Relaxed structures: amorphous SiO2/HfO2 with an oxide layer of 75% Ge and 25% Tc

Each slab has the added oxide between SiO2 below and HfO2 above. Learned potentials melted, quenched and relaxed it. DFT then relaxed only its middle, for up to 12 steps.

A slab (Ge6Hf24O115Si24Tc2), relaxed in r2SCAN:
171
Lattice="10.5 0 0 0 10.5 0 0 0 30" pbc="T T F"
O 2.996 5.014 5.116
O 5.366 3.873 5.517
O 5.246 6.572 5.457
Si 4.455 5.193 5.819
O 0.257 4.085 6.081
O 7.318 8.254 6.052
Si 1.819 4.564 6.184
O 7.016 1.911 6.256
O 10.146 8.079 6.406
Si 5.887 7.631 6.542
O 3.101 0.407 6.637
O 2.465 3.141 6.705
Si 5.922 2.995 6.777
O 1.563 6.036 6.847
O 4.772 8.794 6.795
Si 8.675 8.676 6.889
O 8.685 10.321 6.938
O 2.119 8.527 7.224
Si 8.118 1.306 7.29
Si 0.922 7.451 7.286
Si 3.167 1.871 7.385
O 9.255 2.443 7.401
Si 3.418 9.474 7.37
O 4.739 2.2 7.533
Si 10.026 3.853 7.534
O 4.248 5.209 7.477
O 6.521 4.073 7.868
O 9.201 5.213 7.935
O 6.17 6.789 7.915
O 8.483 7.932 8.315
Si 5.619 5.339 8.387
O 7.323 1.287 8.705
O 0.644 3.569 8.688
O 2.486 1.594 8.841
Si 9.276 6.598 8.833
O 0.328 7.123 8.78
O 3.622 9.763 8.973
Si 3.437 0.643 9.816
O 4.955 1.169 10.003
O 5.563 5.218 9.99
Si 6.544 0.942 10.075
O 8.617 6.262 10.247
Si 0.899 3.443 10.251
O 0.363 1.98 10.662
O 2.43 3.844 10.651
O 6.957 9.989 10.684
O 7.047 1.937 11.215
O 10.462 4.428 11.153
O 2.762 0.588 11.265
Si 5.839 5.228 11.598
O 9.374 0.138 11.679
Si 8.287 6.796 11.736
O 8.519 8.341 11.94
Si 8 9.831 11.932
Si 10.18 1.468 12.035
O 6.685 6.565 11.987
Si 2.933 4.228 12.169
O 6.883 4.172 12.246
O 4.351 5.012 12.222
Si 7.472 2.711 12.537
O 9.082 2.514 12.621
Si 0.129 5.079 12.623
Si 2.538 1.228 12.746
O 9.485 6.21 12.674
O 1.757 5.192 12.806
O 3.076 2.77 12.892
O 0.934 1.266 13.046
O 7.361 10.196 13.376
O 3.349 0.24 13.713
O 6.878 2.175 13.947
O 10.176 4.229 13.961
Si 7.034 0.69 14.62
O 0.257 9.77 14.842
O 0.662 7.062 14.945
Ge 3.98 10.424 15.298
O 5.663 0.309 15.365
O 8.375 5.424 15.48
O 8.228 0.632 15.734
Tc 9.969 4.493 15.761
Tc 0.109 8.41 15.806
O 3.701 8.792 15.776
O 1.128 4.559 16.029
O 3.907 3.366 16.144
O 3.801 6.24 16.102
O 8.938 8.157 16.223
O 2.992 0.738 16.444
O 9.428 2.949 16.393
O 6.275 7.801 16.501
Ge 4.569 7.681 16.795
Ge 4.381 4.838 16.925
Hf 7.786 6.556 17.091
Ge 8.435 1.569 17.205
Ge 2.962 2.284 17.186
O 9.907 5.706 17.224
O 6.075 5.281 17.288
O 1.002 8.661 17.298
O 6.949 2.317 17.613
O 1.341 2.587 17.582
O 9.453 0.974 18.509
O 3.925 4.86 18.628
O 4.225 7.553 18.589
O 3.849 2.273 18.724
O 7.941 5.627 18.93
O 7.112 0.009 19.027
O 9.592 7.547 19.019
O 1.449 0.279 19.25
Hf 5.893 1.747 19.246
O 9.552 3.673 19.237
Hf 0.056 5.525 19.198
O 6.67 7.676 19.179
O 4.706 10.441 19.208
Hf 0.595 2.263 19.445
Hf 5.794 5.697 19.376
Hf 0.702 8.863 19.417
O 1.552 6.953 19.566
O 6.082 3.779 19.738
O 1.543 4.244 19.768
Ge 6.004 9.246 19.772
Hf 3.419 3.662 20.386
Hf 8.549 0.341 20.548
Hf 3.111 0.386 20.525
Hf 3.296 7.381 20.482
Hf 8.039 3.973 20.593
Hf 8.265 7.303 20.585
O 7.379 1.982 20.676
O 2.123 2.116 20.826
O 2.199 9.037 20.811
O 4.289 5.606 20.95
O 9.894 9.192 20.928
O 4.618 1.964 21.025
O 9.671 5.638 21.003
O 4.725 8.806 21.011
O 9.929 1.794 21.06
O 7.001 5.723 21.124
O 7.328 9.147 21.054
O 3.406 0.308 22.666
O 8.657 0.309 22.655
O 3.407 3.787 22.665
O 8.658 3.786 22.657
O 3.419 7.297 22.661
O 8.67 7.297 22.652
O 5.946 7.296 22.849
O 0.687 0.299 22.862
O 5.935 0.299 22.861
O 0.687 3.792 22.863
O 5.936 3.792 22.861
O 0.698 7.295 22.852
Hf 10.07 2.045 23.145
Hf 4.831 5.545 23.143
Hf 10.083 5.543 23.139
Hf 4.83 9.046 23.145
Hf 10.083 9.046 23.137
Hf 4.819 2.046 23.152
Hf 7.414 0.298 24.244
Hf 7.414 3.792 24.245
Hf 2.168 7.294 24.246
Hf 7.42 7.295 24.237
Hf 2.161 0.297 24.253
Hf 2.162 3.792 24.252
O 3.457 2.048 24.634
O 8.707 2.047 24.625
O 3.465 5.544 24.616
O 8.715 5.544 24.607
O 3.464 9.048 24.617
O 8.716 9.049 24.606
O 1.013 2.045 24.675
O 6.266 2.047 24.674
O 1.024 5.548 24.67
O 6.275 5.55 24.665
O 1.023 9.042 24.668
O 6.276 9.043 24.667

A slab (Ge6Hf24O115Si24Tc2), relaxed in r2SCAN:
171
Lattice="10.5 0 0 0 10.5 0 0 0 30" pbc="T T F"
O 10.183 8.895 5.196
O 0.717 1.18 5.42
O 10.373 3.712 5.545
O 9.416 6.224 5.468
O 7.665 4.291 5.817
O 4.187 0.811 5.914
Si 0.645 10.102 5.891
O 5.076 3.48 5.959
Si 9.2 7.764 5.962
O 7.568 8.087 6.016
O 2.205 9.547 6.047
O 2.51 2.918 6.096
Si 9.216 4.729 6.121
Si 0.905 2.618 6.222
O 4.89 8.663 6.369
Si 3.995 2.358 6.488
O 5.842 6.102 6.527
Si 6.223 4.49 6.565
Si 3.746 9.859 6.588
Si 6.169 7.696 6.825
O 10.27 10.38 7.225
O 9.73 7.758 7.497
O 0.59 2.769 7.842
O 9.373 4.705 7.751
O 4.166 2.169 8.108
O 6.368 3.982 8.093
Si 9.988 9.17 8.239
O 3.679 10.112 8.208
O 6.127 0.39 8.39
O 6.428 7.874 8.448
Si 10.389 3.931 8.764
Si 4.596 0.791 8.871
O 0.977 9.071 8.859
O 8.571 9.499 8.916
O 1.114 4.836 9.294
Si 7.421 0.053 9.407
O 8.329 1.373 9.563
Si 5.986 4.243 9.61
O 6.627 5.662 9.815
Si 6.669 7.228 9.942
O 9.501 3.566 10.034
O 4.44 4.296 10.08
O 2.076 7.159 10.09
Si 1.616 8.681 10.312
O 4.271 1.121 10.399
Si 8.296 2.632 10.537
O 6.787 3.202 10.547
Si 1.365 5.802 10.554
O 5.355 7.811 10.713
O 2.912 9.508 10.735
O 8.042 7.243 10.895
O 6.873 10.158 10.899
O 10.448 6.116 11.246
Si 3.491 0.269 11.541
Si 3.97 4.681 11.583
O 2.427 5.176 11.592
O 0.571 8.857 11.556
Si 9.03 6.451 11.958
O 8.691 2.351 12.071
O 2.29 0.982 12.346
O 5.087 5.659 12.275
Ge 5.151 7.425 12.419
Si 6.276 10.013 12.425
O 3.897 3.368 12.502
O 4.681 10.315 12.524
O 8.613 4.993 12.642
O 6.453 8.494 13.004
O 9.291 7.532 13.148
Si 8.809 3.479 13.247
Ge 0.302 8.4 13.245
O 6.96 0.623 13.388
O 3.805 7.716 13.425
Hf 1.029 1.411 13.8
O 10.234 2.996 13.912
Si 3.692 3.46 14.105
O 0.356 9.946 14.125
O 1.318 7.422 14.223
O 7.639 3.185 14.334
Ge 6.513 1.878 14.513
O 4.962 2.612 14.605
O 2.289 2.797 14.583
O 3.564 4.963 14.675
Hf 3.04 6.805 15.005
O 0.005 5.164 15.569
O 3.656 0.573 15.778
O 0.845 1.278 15.807
O 8.804 0.076 15.893
O 6.081 4.907 15.965
O 6.405 1.06 16.078
Hf 0.504 3.326 16.189
O 4.338 7.432 16.337
O 9.921 8.042 16.389
Hf 0.134 9.927 16.371
O 6.665 8.943 16.454
Si 7.407 10.336 16.586
Ge 10.486 6.456 16.709
O 9.329 2.78 16.988
O 1.78 6.631 17.026
O 1.908 9.318 17.119
Tc 4.199 1.14 17.249
O 4.751 2.736 17.215
Tc 5.709 5.009 17.583
Hf 5.34 8.281 17.772
O 1.448 3.719 17.87
O 4.069 5.045 17.927
O 7.662 0.131 18.182
O 9.786 5.877 18.211
Ge 2.159 7.967 18.169
O 5.132 10.427 18.184
O 2.833 1.204 18.328
O 6.42 6.542 18.269
O 10.292 0.089 18.479
O 6.72 3.961 18.544
Hf 9.061 1.777 18.603
O 3.674 8.039 18.939
O 0.842 7.928 19.411
Ge 1.117 3.696 19.597
O 10.006 3.039 19.736
O 6.356 8.572 19.674
O 7.429 1.984 19.793
Hf 6.767 0.015 20.042
Hf 10.096 6.295 20.085
Hf 10.364 9.566 20.222
O 4.767 2.614 20.302
Hf 3.258 1.212 20.443
Hf 6.99 6.849 20.444
O 8.901 7.893 20.374
O 1.24 5.216 20.537
O 2.076 2.708 20.573
Hf 6.394 3.474 20.594
O 5.594 5.373 20.738
O 8.382 5.321 20.772
O 1.594 10.403 20.826
O 8.638 10.447 20.834
O 4.969 0.086 20.899
O 3.317 1.419 22.494
O 6.816 1.417 22.494
O 10.323 1.422 22.496
O 3.316 6.669 22.492
O 6.82 6.666 22.49
O 10.328 6.671 22.493
O 3.314 4.142 22.691
O 6.816 4.139 22.687
O 10.317 4.142 22.687
O 3.318 9.392 22.694
O 6.817 9.389 22.688
O 10.319 9.392 22.693
Hf 1.568 0.007 22.98
Hf 5.067 0.005 22.979
Hf 8.567 0.004 22.98
Hf 1.566 5.259 22.977
Hf 5.064 5.254 22.973
Hf 8.566 5.254 22.975
Hf 3.313 2.669 24.079
Hf 6.814 2.668 24.079
Hf 10.317 2.671 24.08
Hf 3.318 7.918 24.079
Hf 6.817 7.915 24.077
Hf 10.32 7.92 24.081
O 5.068 6.62 24.446
O 8.568 6.622 24.446
O 1.567 1.377 24.452
O 5.065 1.372 24.452
O 8.563 1.373 24.451
O 1.563 3.819 24.506
O 5.065 3.814 24.5
O 8.565 3.815 24.502
O 1.567 6.625 24.453
O 1.569 9.068 24.509
O 5.069 9.062 24.504
O 8.565 9.064 24.505

A slab (Ge6Hf24O115Si24Tc2), relaxed in r2SCAN:
171
Lattice="10.5 0 0 0 10.5 0 0 0 30" pbc="T T F"
O 1.71 0.561 5.152
O 2.025 3.406 5.279
O 2.77 6.049 5.541
O 9.518 6.581 5.531
O 8.828 3.955 5.59
O 10.242 9.147 5.625
O 4.935 7.755 5.654
O 2.35 8.626 5.659
Si 1.447 2 5.872
O 10.325 1.927 5.995
Si 1.227 9.735 5.995
O 7.623 1.511 6.1
Si 3.375 7.465 6.11
O 7.717 8.217 6.206
Si 2.111 4.739 6.255
Si 9.323 7.994 6.314
Si 8.882 2.516 6.367
Si 9.522 5.212 6.374
Si 6.15 8.318 6.626
O 5.924 9.937 6.718
O 0.576 4.932 6.753
Si 6.875 0.625 7.266
O 2.175 1.933 7.33
O 3.033 4.495 7.551
O 1.116 10.161 7.584
O 8.635 5.38 7.741
O 3.365 7.484 7.735
O 9.944 7.774 7.82
O 8.842 2.826 7.965
O 5.944 7.46 8.006
O 8.086 10.448 8.111
O 5.98 1.523 8.258
Si 1.67 0.915 8.482
Si 8.258 4.146 8.717
Si 4.543 7.228 8.824
O 6.67 3.954 8.94
Si 3.347 4.449 9.113
Si 5.736 2.7 9.325
O 4.208 3.115 9.307
O 2.834 0.311 9.438
Si 10.296 8.065 9.351
O 0.779 1.831 9.488
O 4.23 5.766 9.48
O 9.776 9.542 9.791
Si 8.325 10.238 9.76
O 1.324 8.012 9.926
O 2.026 4.189 10.036
O 4.561 8.298 10.005
O 9.028 4.263 10.104
O 9.538 6.914 10.194
O 8.298 1.103 10.647
O 7.327 9.251 10.62
Si 1.416 2.803 10.654
O 6.03 2.293 10.846
Si 2.784 0.413 11.069
O 2.558 1.962 11.454
Si 1.514 8.393 11.519
Si 9.409 3.952 11.633
Si 4.345 8.642 11.56
O 1.546 10.014 11.643
Si 7.328 1.909 11.703
O 0.255 3.086 11.71
O 4.132 10.256 11.667
Si 9.538 6.811 11.811
O 2.977 7.886 12.038
Si 7.22 8.566 12.116
O 8.028 7.183 12.209
O 8.173 3.16 12.283
O 0.265 7.757 12.341
O 9.747 5.329 12.384
O 5.653 8.265 12.412
O 6.711 1.196 13.004
O 7.933 9.375 13.319
Ge 7.498 0.269 14.245
O 9.034 1.012 14.672
O 1.618 4.779 15.345
O 4.151 5.578 15.438
O 6.358 10.453 15.496
Ge 9.648 1.438 16.234
Tc 2.819 5.261 16.388
O 3.663 9.055 16.45
O 10.37 3.038 16.479
O 0.392 0.29 16.709
Hf 4.84 0.047 16.75
O 2.332 6.766 17.127
O 3.167 1.268 17.31
O 8.275 1.584 17.278
O 5.509 1.947 17.531
O 3.292 3.895 17.478
O 7.07 4.718 17.667
Ge 1.62 0.593 17.938
Ge 0.117 3.384 18.185
O 4.931 6.777 18.226
Hf 3.432 8.21 18.242
Hf 7.217 2.81 18.346
O 0.995 4.838 18.45
Ge 4.126 2.622 18.465
O 4.915 9.701 18.573
Ge 5.932 5.499 18.726
O 2.023 9.618 18.743
O 1.081 2.037 18.844
O 9.634 8.958 18.951
O 7.397 10.314 19.032
O 9.062 3.673 19.054
O 5.248 3.91 19.233
O 3.997 1.551 19.903
O 2.81 6.997 19.993
Tc 8.812 9.938 20.015
O 9.647 0.989 20.118
O 6.746 1.878 20.119
O 6.965 6.074 20.14
Hf 1.632 5.326 20.316
Hf 5.616 10.484 20.319
O 10.336 6.583 20.358
O 2.803 3.839 20.649
Hf 8.912 5.174 20.629
O 7.186 9.224 21.036
O 0.135 4.08 21.135
O 4.804 8.794 21.177
O 9.459 9.33 21.595
Hf 10.151 2.236 21.848
Hf 3.465 2.398 21.786
Hf 6.627 7.412 21.79
O 8.274 3.786 21.861
Hf 3.281 7.699 21.854
Hf 6.694 2.595 22
Hf 0.111 7.78 21.964
O 1.709 8.879 21.996
O 5.135 0.943 22.193
O 1.498 1.546 22.25
O 5.022 3.552 22.197
O 8.482 6.536 22.248
O 1.635 6.255 22.306
O 8.458 1.247 22.42
O 4.988 6.481 22.365
O 3.276 2.279 23.988
O 6.776 2.286 23.993
O 10.27 2.283 23.982
O 3.284 7.527 23.983
O 6.791 7.534 23.987
O 10.275 7.528 23.978
O 3.281 5 24.184
O 6.78 5.006 24.19
O 10.28 5 24.18
O 3.283 10.252 24.175
O 6.781 10.256 24.183
O 10.277 10.255 24.172
Hf 1.529 0.867 24.461
Hf 5.031 0.87 24.474
Hf 8.529 0.874 24.467
Hf 1.53 6.113 24.465
Hf 5.031 6.118 24.472
Hf 8.533 6.121 24.469
Hf 3.277 3.529 25.576
Hf 6.778 3.536 25.58
Hf 10.276 3.53 25.572
Hf 3.282 8.781 25.566
Hf 6.786 8.784 25.572
Hf 10.281 8.782 25.562
O 1.521 2.233 25.937
O 5.024 2.236 25.95
O 8.529 2.24 25.945
O 1.53 7.485 25.931
O 5.036 7.486 25.942
O 8.541 7.49 25.944
O 1.528 4.676 25.999
O 5.025 4.679 26.004
O 8.53 4.684 26.001
O 1.532 9.927 25.986
O 5.031 9.927 25.996
O 8.534 9.934 25.994

A slab (Ge6Hf24O115Si24Tc2), relaxed in r2SCAN:
171
Lattice="10.5 0 0 0 10.5 0 0 0 30" pbc="T T F"
O 8.546 9.016 5.133
O 9.991 1.163 5.33
O 8.214 6.169 5.363
O 1.482 3.083 5.759
O 9.409 3.753 5.776
Si 7.879 7.685 5.897
Si 9.007 10.452 5.885
O 6.736 4.058 5.959
O 2.165 5.665 6.042
O 7.59 0.715 6.102
Si 10.462 2.546 6.119
O 6.249 7.796 6.052
Si 8.198 4.75 6.206
O 3.49 7.952 6.346
O 4.088 3.887 6.379
Si 2.477 4.132 6.527
O 5.176 10.099 6.568
Si 4.969 8.501 6.79
Si 2.273 7.023 6.94
Si 5.566 3.624 7.007
O 0.841 7.789 6.989
Si 6.334 0.602 7.12
O 9.816 9.944 7.21
O 5.664 2.043 7.32
O 8.616 7.689 7.334
O 10.492 2.224 7.702
Si 10.016 8.405 7.711
O 8.33 4.993 7.823
O 2.137 4.033 8.111
O 5.89 4.426 8.406
O 4.992 8.235 8.379
O 6.987 0.029 8.485
O 2.608 6.528 8.465
Si 7.31 4.896 9.087
Si 0.022 1.687 9.214
Si 2.353 5.143 9.277
O 10.082 8.254 9.296
O 0.957 0.381 9.401
O 8.976 1.442 9.616
O 2.579 8.978 9.586
Si 4.138 8.518 9.701
Si 7.667 0.524 9.869
O 7.167 6.275 9.943
O 0.743 2.682 10.247
O 7.919 3.852 10.18
O 3.591 4.656 10.201
O 1.054 5.22 10.275
Si 1.649 9.945 10.522
O 6.487 1.334 10.635
O 4.189 7.204 10.618
O 4.87 9.701 10.563
Si 9.532 8.715 10.747
O 8.276 9.748 10.661
Si 0.811 3.922 11.262
O 0.416 9.299 11.391
Si 7.536 6.625 11.509
O 2.681 0.096 11.627
O 8.913 7.474 11.569
Si 8.274 3.862 11.784
Si 3.691 4.349 11.793
Si 5.984 2.026 12.015
O 4.833 3.182 11.953
O 9.889 3.864 12.044
Si 4.18 10.059 11.995
O 2.164 3.865 12.21
Si 4.676 7.186 12.156
O 6.282 7.347 12.217
O 7.746 5.27 12.354
O 7.405 2.684 12.509
O 4.146 5.704 12.629
O 5.127 0.722 12.749
O 4.133 8.618 12.812
O 6.564 9.527 14.545
O 3.065 0.104 14.556
O 0.531 9.795 14.793
O 6.348 1.921 14.895
O 2.304 7.854 15.148
Hf 5.087 0.293 15.151
Tc 2.018 9.463 15.493
O 8.764 7.864 15.742
Ge 7.652 9.204 15.806
O 3.986 2.143 16.221
O 8.641 3.202 16.253
O 8.55 0.349 16.364
Ge 7.255 1.988 16.363
O 4.236 9.359 16.42
O 3.144 4.742 16.496
O 6.101 0.437 16.899
O 1.685 9.735 17.211
Tc 3.229 3.261 17.26
O 9.755 5.867 17.284
O 7.113 8.625 17.425
Ge 8.685 4.441 17.515
Ge 8.728 7.331 17.508
O 1.629 2.658 17.572
O 7.282 5.568 17.734
O 6.742 2.763 17.84
O 9.773 8.862 18.047
Ge 9.049 10.457 18.029
Hf 5.192 9.373 18.121
O 4.148 3.403 18.77
O 10.36 0.746 18.881
O 9.447 3.731 19.008
O 3.304 8.709 19.116
O 7.843 0.481 19.247
O 4.997 0.533 19.297
O 8.341 7.203 19.321
Hf 1.365 9.364 19.292
O 5.548 7.739 19.376
O 2.216 0.723 19.598
Hf 6.337 2.054 19.641
O 1.832 4.324 19.603
Hf 6.593 6.046 19.642
Hf 0.997 2.35 19.686
O 0.759 7.347 19.672
O 6.895 4.037 20.003
Ge 1.107 5.774 20.283
O 4.799 5.71 20.693
O 10.332 9.438 20.787
Hf 3.688 4.044 20.932
Hf 8.696 3.964 20.926
Hf 4.017 7.846 20.882
Hf 9.004 0.448 21.016
Hf 3.754 0.495 20.968
Hf 9.255 7.681 21.018
O 10.102 2.304 21.085
O 4.851 2.388 21.066
O 10.107 5.57 21.133
O 7.613 2.094 21.355
O 2.306 2.451 21.376
O 2.423 5.931 21.441
O 7.674 5.967 21.412
O 2.39 9.278 21.365
O 4.948 9.431 21.41
O 7.922 9.25 21.461
O 3.566 0.567 23.062
O 8.818 0.569 23.071
O 3.564 4.071 23.064
O 8.815 4.072 23.071
O 3.567 7.569 23.062
O 8.817 7.568 23.07
O 1.038 0.574 23.262
O 6.29 0.576 23.262
O 1.036 4.073 23.259
O 6.289 4.075 23.262
O 1.039 7.573 23.261
O 6.291 7.575 23.264
Hf 2.152 2.325 23.547
Hf 2.153 5.823 23.547
Hf 2.154 9.323 23.547
Hf 7.404 2.325 23.554
Hf 7.405 5.824 23.556
Hf 7.406 9.325 23.555
Hf 4.817 0.573 24.647
Hf 4.817 4.073 24.648
Hf 4.817 7.573 24.649
Hf 10.07 0.573 24.654
Hf 10.07 4.073 24.653
Hf 10.07 7.573 24.653
O 3.522 2.322 25.017
O 8.774 2.325 25.027
O 3.524 5.825 25.019
O 8.775 5.825 25.029
O 3.524 9.321 25.02
O 8.776 9.321 25.028
O 0.716 2.324 25.075
O 5.963 2.324 25.075
O 0.717 5.822 25.074
O 5.964 5.823 25.076
O 0.716 9.324 25.074
O 5.964 9.326 25.075

A slab (Ge6Hf24O115Si24Tc2), relaxed in r2SCAN:
171
Lattice="10.5 0 0 0 10.5 0 0 0 30" pbc="T T F"
O 1.194 2.421 5.161
O 9.444 0.815 5.52
O 1.853 4.984 5.543
O 3.773 2.955 5.586
O 1.628 7.661 5.638
O 5.391 8.342 5.794
O 7.312 9.922 5.819
O 5.031 0.62 5.934
Si 2.246 3.444 5.878
O 3.962 6.274 5.864
O 1.341 10.381 5.939
Si 0.433 1.247 5.982
O 9.752 8.802 6.109
Si 2.404 6.354 6.233
O 6.418 5.698 6.365
Si 0.856 8.887 6.377
Si 5.823 9.786 6.408
Si 8.786 10.09 6.372
Si 4.861 2.137 6.493
O 6.269 3.005 6.505
Si 5.295 6.881 6.508
Si 6.443 4.4 7.357
O 0.125 1.775 7.486
O 2.088 3.343 7.477
O 2.34 6.485 7.862
O 4.353 1.982 8.044
O 1.108 8.76 7.974
O 5.719 9.681 8.037
O 8.699 10.322 7.987
O 5.27 7.155 8.11
O 5.158 4.375 8.353
O 7.704 4.504 8.389
Si 0.986 2.712 8.466
Si 1.553 7.498 8.876
Si 5.941 8.342 8.966
O 0.121 3.906 9.113
O 7.573 8.183 9.076
Si 4.998 2.958 9.183
Si 8.437 9.539 9.369
O 0.38 6.599 9.523
O 1.597 1.844 9.666
O 6.487 2.714 9.701
Si 7.591 4.006 10.05
Si 10.259 5.195 9.976
O 2.403 8.212 10.08
O 9.865 9.324 10.126
O 3.953 2.765 10.432
O 8.748 5.318 10.367
O 5.281 8.381 10.41
O 7.514 10.333 10.461
Si 2.702 1.823 10.819
O 8.641 2.92 10.8
O 2.976 0.264 11.151
O 6.542 4.705 11.185
O 0.649 4.758 11.335
Si 2.532 9.184 11.388
Si 10.137 9.825 11.657
O 10.128 0.956 11.758
Si 5.236 8.274 12.019
Si 8.938 2.038 12.086
O 2.079 2.691 12.141
O 1.071 9.237 12.114
Si 7.475 10.197 12.093
O 2.904 5.582 12.237
O 3.664 8.53 12.361
O 5.851 6.879 12.544
O 8.828 9.348 12.515
O 7.644 1.207 12.649
Si 6.56 5.417 12.612
O 6.141 9.48 12.624
Tc 1.795 4.433 12.662
O 9.469 2.952 13.327
O 8.074 5.516 13.26
O 5.662 4.531 13.681
O 0.547 4.998 13.879
Ge 9.251 4.51 14.043
O 3.033 3.997 14.209
Si 4.474 4.673 14.738
O 4.12 6.218 15.076
O 1.332 1.681 15.733
O 8.898 4.497 15.729
Hf 2.399 3.208 16.142
O 4.539 3.728 16.112
O 2.094 8.495 16.078
O 1.049 4.519 16.628
Ge 4.62 6.838 16.648
O 5.46 8.366 16.555
Ge 9.921 4.163 17.131
O 5.884 5.695 17.067
O 0.127 7.051 17.074
O 10.39 9.754 17.128
Tc 1.037 8.428 17.373
O 8.062 7.182 17.461
Ge 6.919 8.475 17.542
Hf 0.852 1.108 17.602
O 9.84 2.498 17.686
O 6.797 2.869 17.847
Ge 5.608 4.109 17.758
O 3.324 6.742 17.779
O 2.54 2.365 17.885
O 7.415 10.064 17.952
O 2.134 9.976 18.277
O 9.231 4.854 18.597
O 4.402 4.072 19.036
O 1.272 7.831 19.236
O 6.514 8.003 19.306
O 6.8 4.923 19.41
Hf 8.132 6.515 19.428
Hf 8.027 3.163 19.491
O 1.02 1.384 19.62
O 1.829 4.721 19.628
O 9.156 8.35 19.592
Hf 2.841 6.486 19.712
O 8.639 1.277 19.836
Hf 7.983 9.93 19.93
Ge 2.802 9.994 19.939
Hf 2.902 2.738 19.967
O 3.732 0.915 20.1
O 3.786 8.542 20.107
O 9.581 3.342 20.868
O 4.393 6.266 20.915
O 9.636 6.317 20.872
Hf 5.528 4.526 21.044
Hf 0.129 8.221 21.017
Hf 10.327 1.432 21.144
Hf 0.438 4.784 21.073
Hf 5.532 8.029 21.089
O 6.999 3.137 21.281
O 1.668 9.77 21.304
O 9.595 10.006 21.347
O 4.094 3.284 21.423
O 6.925 6.548 21.445
O 6.702 9.719 21.41
O 1.488 2.933 21.541
O 1.627 6.599 21.48
O 0.455 1.232 23.138
O 5.705 1.231 23.14
O 0.454 4.734 23.137
O 5.704 4.734 23.139
O 0.454 8.235 23.137
O 5.704 8.232 23.137
O 2.983 1.225 23.334
O 8.233 1.227 23.335
O 2.983 4.724 23.334
O 8.233 4.724 23.336
O 2.982 8.225 23.334
O 8.232 8.225 23.333
Hf 1.87 2.975 23.622
Hf 7.12 2.977 23.623
Hf 1.87 6.475 23.62
Hf 7.12 6.475 23.622
Hf 1.869 9.975 23.623
Hf 7.119 9.975 23.622
Hf 4.455 1.224 24.724
Hf 9.706 1.226 24.724
Hf 4.455 4.725 24.723
Hf 9.706 4.725 24.722
Hf 4.456 8.224 24.722
Hf 9.706 8.225 24.723
O 0.501 2.981 25.093
O 3.31 2.974 25.149
O 5.75 2.979 25.095
O 0.501 6.48 25.093
O 3.31 6.474 25.146
O 5.751 6.48 25.095
O 8.561 6.475 25.148
O 0.501 9.98 25.096
O 3.31 9.974 25.148
O 5.751 9.977 25.094
O 8.561 9.975 25.147
O 8.56 2.975 25.151
